Relaxed surfaces of Li2SbGa3O8 (P4332)

Miller indices refer to the conventional cell with roughly a = 8.4 Å. A slab's termination, or an adsorbate's site, needn't be the most stable one. Unless it was free, the lattice is the bulk crystal's, which may come from another functional.

A (100) slab (24 Ga, 16 Li, 64 O and 8 Sb atoms), relaxed in r2SCAN:
112
Lattice="8.3829 0 0 0 8.3829 0 0 0 31.0283" pbc="T T F"
Li 1.142 6.884 7.703
O 1.145 1.238 8.014
O 3.019 2.978 8.018
O 5.471 5.523 7.997
O 5.031 0.765 8.121
O 7.495 7.181 8.098
O 0.912 5.068 8.234
Sb 3.076 1.058 8.284
Ga 1.093 3.146 8.262
O 7.467 3.269 8.301
Ga 7.299 5.284 8.29
Ga 5.632 7.334 8.312
O 2.907 7.494 8.256
Li 4.226 4.308 8.917
Li 8.343 0.098 9.205
O 3.245 0.94 10.231
O 0.938 3.202 10.237
Ga 1.094 5.211 10.223
Ga 3.203 7.206 10.196
O 5.137 7.435 10.182
O 5.319 2.991 10.345
Sb 7.305 3.107 10.27
O 7.446 5.1 10.267
O 3.035 5.297 10.318
Ga 5.208 0.958 10.404
O 7.207 1.118 10.382
O 1.119 7.219 10.372
Li 6.27 6.283 11.338
Li 2.106 2.099 11.387
O 3.042 7.202 12.238
O 5.322 1.122 12.316
O 7.208 3.018 12.267
Ga 3.152 5.155 12.267
O 1.151 5.326 12.268
Ga 5.16 3.059 12.375
Sb 1.052 7.319 12.362
O 0.934 0.927 12.462
Ga 7.255 1.029 12.467
O 3.234 3.227 12.465
O 5.144 5.116 12.47
O 7.438 7.413 12.489
Li 0.004 4.163 13.42
Li 4.186 8.364 13.41
O 7.431 0.939 14.392
Ga 3.065 3.14 14.396
O 5.129 3.238 14.379
O 3.247 5.139 14.356
O 0.965 7.426 14.356
Ga 0.979 1.1 14.47
Sb 5.233 5.228 14.468
Ga 7.343 7.387 14.542
O 3.034 1.129 14.568
O 1.133 3.035 14.555
O 7.227 5.33 14.554
O 5.333 7.218 14.574
Li 6.293 2.072 15.509
Li 2.09 6.263 15.519
O 1.156 1.138 16.474
O 3.05 3.027 16.455
Ga 1.04 3.195 16.487
O 5.349 5.321 16.461
O 7.25 7.227 16.473
Sb 3.15 1.037 16.56
O 0.952 5.13 16.637
Ga 7.404 5.292 16.558
Ga 5.318 7.332 16.633
O 3.254 7.43 16.65
O 5.136 0.948 16.672
O 7.418 3.235 16.672
Li 4.197 4.173 17.618
Li 8.379 8.355 17.608
O 0.945 3.221 18.54
O 3.239 0.924 18.558
O 7.449 5.118 18.566
Ga 1.128 5.22 18.562
O 5.149 7.418 18.563
Sb 7.331 3.128 18.667
O 3.061 5.314 18.713
Ga 3.223 7.251 18.653
Ga 5.231 0.963 18.761
O 7.232 1.134 18.761
O 5.341 3.011 18.79
O 1.174 7.209 18.761
Li 6.277 6.29 19.642
Li 2.113 2.092 19.69
Ga 3.174 5.15 20.624
O 1.176 5.31 20.647
O 5.348 1.106 20.71
O 7.264 3.027 20.656
O 3.063 7.183 20.684
O 0.937 0.908 20.761
Ga 7.289 1.019 20.805
Ga 5.18 3.014 20.832
O 3.246 3.244 20.846
O 5.138 5.131 20.797
Sb 1.078 7.299 20.758
O 7.445 7.393 20.791
Li 0.04 4.289 21.823
Li 4.157 0.116 22.111
Ga 1.084 1.093 22.738
Ga 2.751 3.143 22.717
Sb 5.307 5.25 22.745
O 0.916 7.461 22.727
O 7.471 0.876 22.794
O 5.476 3.302 22.772
Ga 7.29 7.338 22.767
O 0.888 2.99 22.93
O 3.352 4.956 22.907
O 2.912 1.331 23.031
O 7.238 5.429 23.014
O 5.364 7.169 23.01
Li 7.241 2.693 23.326

A (100) slab (24 Ga, 16 Li, 64 O and 8 Sb atoms), relaxed in r2SCAN with the first 56 atoms held:
112
Lattice="8.3829 0 0 0 8.3829 0 0 0 30.1145" pbc="T T F"
O 3.236 0.94 11.335
O 0.944 3.236 11.331
O 7.443 5.135 11.347
O 5.15 7.425 11.35
Sb 7.335 3.144 11.439
Ga 1.122 5.239 11.365
Ga 3.218 7.261 11.439
Ga 5.239 0.974 11.513
O 7.243 1.152 11.547
O 5.343 3.036 11.532
O 3.054 5.329 11.529
O 1.156 7.243 11.543
Li 2.104 2.104 12.496
Li 6.278 6.296 12.478
O 5.329 1.138 13.445
O 7.227 3.051 13.431
O 1.14 5.343 13.427
O 3.04 7.227 13.443
Ga 5.165 3.07 13.535
Ga 3.144 5.165 13.461
Sb 1.048 7.335 13.535
O 0.94 0.944 13.627
Ga 7.261 1.048 13.609
O 3.233 3.233 13.625
O 5.147 5.132 13.639
O 7.439 7.427 13.643
Li 4.2 0.009 14.574
Li 0.009 4.183 14.592
O 7.425 0.958 15.541
O 5.132 3.248 15.538
O 3.248 5.147 15.523
O 0.955 7.443 15.527
Ga 0.974 1.122 15.631
Ga 3.07 3.144 15.557
Sb 5.239 5.239 15.631
O 3.036 1.14 15.735
O 1.138 3.054 15.72
O 7.231 5.347 15.723
O 5.332 7.231 15.739
Ga 7.335 7.409 15.705
Li 6.296 2.087 16.67
Li 2.087 6.278 16.687
O 1.152 1.156 17.634
O 3.051 3.04 17.619
O 5.347 5.332 17.622
O 7.245 7.245 17.637
Sb 3.144 1.048 17.726
Ga 1.048 3.218 17.652
Ga 7.409 5.313 17.726
O 5.135 0.955 17.834
O 7.427 3.251 17.83
O 0.958 5.15 17.816
Ga 5.313 7.335 17.8
O 3.251 7.439 17.819
Li 4.183 4.2 18.783
Li 8.374 8.374 18.766
O 7.468 0.901 7.132
O 5.051 3.296 7.091
O 3.262 5.12 7.124
O 0.846 7.566 7.107
Ga 0.948 1.05 7.33
O 1.211 2.978 7.303
Ga 3.125 3.2 7.324
O 7.167 5.38 7.316
O 5.362 7.19 7.347
O 3.005 1.193 7.359
Sb 5.183 5.212 7.379
Ga 7.37 7.426 7.39
Li 6.286 2.081 8.1
Li 2.024 6.326 8.106
Ga 1.031 3.212 9.236
Sb 3.145 1.041 9.334
O 1.153 1.173 9.324
O 3.056 3.048 9.308
O 5.339 5.325 9.328
Ga 7.419 5.307 9.328
O 7.235 7.23 9.317
O 7.42 3.252 9.442
O 0.96 5.145 9.421
O 3.25 7.435 9.437
Ga 5.312 7.352 9.411
O 5.14 0.962 9.453
Li 4.176 4.195 10.425
Li 8.373 8.377 10.373
O 3.256 0.926 19.73
O 0.954 3.235 19.741
O 7.45 5.139 19.749
Ga 1.122 5.26 19.74
Ga 5.251 0.988 19.843
O 7.227 1.15 19.838
Sb 7.342 3.161 19.816
O 3.047 5.347 19.829
Ga 3.196 7.266 19.817
O 5.146 7.437 19.803
O 5.343 3.01 19.89
O 1.159 7.248 20.015
Li 2.161 1.984 20.851
Li 6.296 6.121 20.981
Ga 3.229 5.107 21.72
Ga 7.361 1.018 21.783
O 7.378 2.98 21.795
Ga 4.963 3.112 21.822
O 1.213 5.289 21.84
O 5.393 1.222 21.894
O 3.103 7.148 21.875
O 0.881 0.965 22.049
O 3.085 3.231 21.996
Sb 1.004 7.341 22.014
O 7.364 7.513 22.046
O 5.067 4.961 22.071
Li 0.904 3.429 22.309
Li 4.775 7.878 22.362

A (211) slab (36 Ga, 24 Li, 96 O and 12 Sb atoms), relaxed in r2SCAN:
168
Lattice="11.8552 0 0 0 14.5196 0 0 0 26.4045" pbc="T T F"
O 2.216 7.687 6.828
Li 0.937 8.924 7.143
O 10.611 0.446 7.345
O 0.078 2.892 8.15
O 0.099 10.142 8.133
O 8.887 2.969 8.154
Li 11.844 4.801 8.206
Ga 2.798 6.847 8.182
O 5.899 1.457 8.344
O 2.956 2.996 8.27
Ga 11.528 13.754 8.362
Sb 10.416 1.802 8.703
O 1.151 12.758 8.819
O 4.22 5.635 8.92
O 6.859 12.767 8.852
Ga 4.32 1.872 8.983
Ga 7.483 1.924 8.964
O 10.255 5.391 9.049
O 10.367 12.501 9.004
Ga 1.424 1.965 9.07
O 1.581 5.51 9.06
Li 8.612 13.216 9.397
O 0.046 0.72 9.626
Sb 11.823 11.288 9.567
O 2.932 0.818 9.718
O 8.863 0.788 9.653
Ga 9.061 4.173 9.815
Sb 2.999 4.339 9.78
O 2.952 7.765 9.874
O 8.859 7.769 9.875
Li 2.928 9.645 9.95
Li 8.918 9.641 9.925
Ga 6.227 11.626 9.942
Li 2.508 13.454 9.894
O 0.031 7.802 9.977
O 5.974 7.864 9.983
O 10.297 2.863 10.481
O 4.34 3.028 10.543
O 7.586 3.052 10.475
Sb 10.361 6.702 10.506
Ga 4.483 6.805 10.529
O 1.675 3.059 10.641
O 4.655 10.499 10.632
Ga 7.443 6.892 10.708
Ga 1.498 6.754 10.751
O 7.326 10.337 10.812
O 10.516 10.26 10.756
O 1.366 10.356 10.755
O 8.768 5.519 11.183
O 3.007 5.536 11.343
Ga 8.946 1.829 11.45
O 5.928 5.688 11.448
Ga 5.959 9.119 11.43
Ga 2.895 1.782 11.514
Li 6.003 3.714 11.459
Li 11.839 3.659 11.542
O 11.784 5.617 11.483
O 11.826 12.475 11.451
Li 11.833 14.45 11.511
Ga 0.018 9.062 11.594
O 5.951 12.57 11.684
O 8.851 12.61 11.716
O 2.978 12.682 11.654
Li 5.943 14.443 11.683
O 10.452 7.763 12.249
O 7.564 0.661 12.338
O 1.308 7.81 12.337
O 4.573 7.859 12.287
Ga 10.392 11.426 12.343
O 10.23 0.623 12.388
O 1.602 0.672 12.415
O 4.292 0.674 12.384
O 7.248 7.851 12.391
Ga 1.357 11.498 12.373
Sb 4.434 11.519 12.361
Ga 7.491 11.371 12.464
O 8.929 2.865 13.094
Li 8.919 4.819 13.14
O 5.882 10.323 13.063
O 11.838 10.33 13.078
O 2.977 2.846 13.227
Li 2.901 4.857 13.203
Sb 5.861 6.655 13.202
Ga 11.821 6.655 13.202
Li 2.901 8.453 13.201
O 2.977 10.464 13.177
Ga 2.804 13.915 13.202
Sb 8.899 13.915 13.202
O 5.882 2.986 13.342
O 11.838 2.98 13.327
Li 8.919 8.491 13.264
O 8.929 10.444 13.311
Ga 7.491 1.939 13.941
Ga 1.357 1.812 14.032
Sb 4.434 1.791 14.043
O 7.248 5.459 14.014
O 1.602 12.638 13.989
O 4.292 12.635 14.021
O 10.23 12.687 14.016
Ga 10.392 1.884 14.061
O 1.308 5.5 14.067
O 4.573 5.451 14.118
O 7.564 12.648 14.067
O 10.452 5.547 14.155
O 5.951 0.739 14.721
O 8.851 0.699 14.689
Li 5.943 13.386 14.721
O 2.978 0.628 14.75
Ga 0.018 4.248 14.811
O 11.784 7.693 14.922
Li 6.003 9.596 14.945
Li 11.839 9.651 14.863
Ga 2.895 11.528 14.89
Li 11.833 13.379 14.893
O 11.826 0.835 14.954
Ga 5.959 4.191 14.975
O 5.928 7.622 14.956
Ga 8.946 11.48 14.955
O 3.007 7.774 15.062
O 8.768 7.791 15.222
O 1.366 2.954 15.65
O 7.326 2.973 15.593
O 10.516 3.049 15.649
Ga 7.443 6.417 15.697
Ga 1.498 6.556 15.654
O 4.655 2.811 15.772
O 1.675 10.251 15.764
Ga 4.483 6.505 15.875
Sb 10.361 6.608 15.899
O 4.34 10.282 15.861
O 7.586 10.257 15.929
O 10.297 10.447 15.924
O 5.974 5.445 16.422
O 0.031 5.508 16.427
Ga 6.227 1.684 16.463
Li 2.928 3.665 16.455
Li 8.918 3.669 16.479
O 2.952 5.544 16.531
O 8.859 5.541 16.53
Li 2.508 14.375 16.51
Sb 2.999 8.971 16.625
Ga 9.061 9.137 16.589
O 2.932 12.492 16.687
Sb 11.823 2.022 16.838
O 8.863 12.522 16.752
O 0.046 12.59 16.778
Li 8.612 0.094 17.008
O 1.581 7.8 17.344
Ga 1.424 11.345 17.334
O 10.367 0.809 17.4
O 10.255 7.918 17.355
Ga 4.32 11.438 17.421
Ga 7.483 11.385 17.441
O 4.22 7.675 17.484
O 6.859 0.542 17.553
O 1.151 0.552 17.586
Sb 10.416 11.507 17.702
Ga 11.528 14.075 18.043
O 2.956 10.314 18.135
O 5.899 11.853 18.06
Ga 2.798 6.463 18.223
Li 11.844 8.508 18.199
O 0.099 3.167 18.272
O 8.887 10.341 18.25
O 0.078 10.418 18.255
O 10.611 12.863 19.06
Li 0.937 4.386 19.261
O 2.216 5.623 19.576
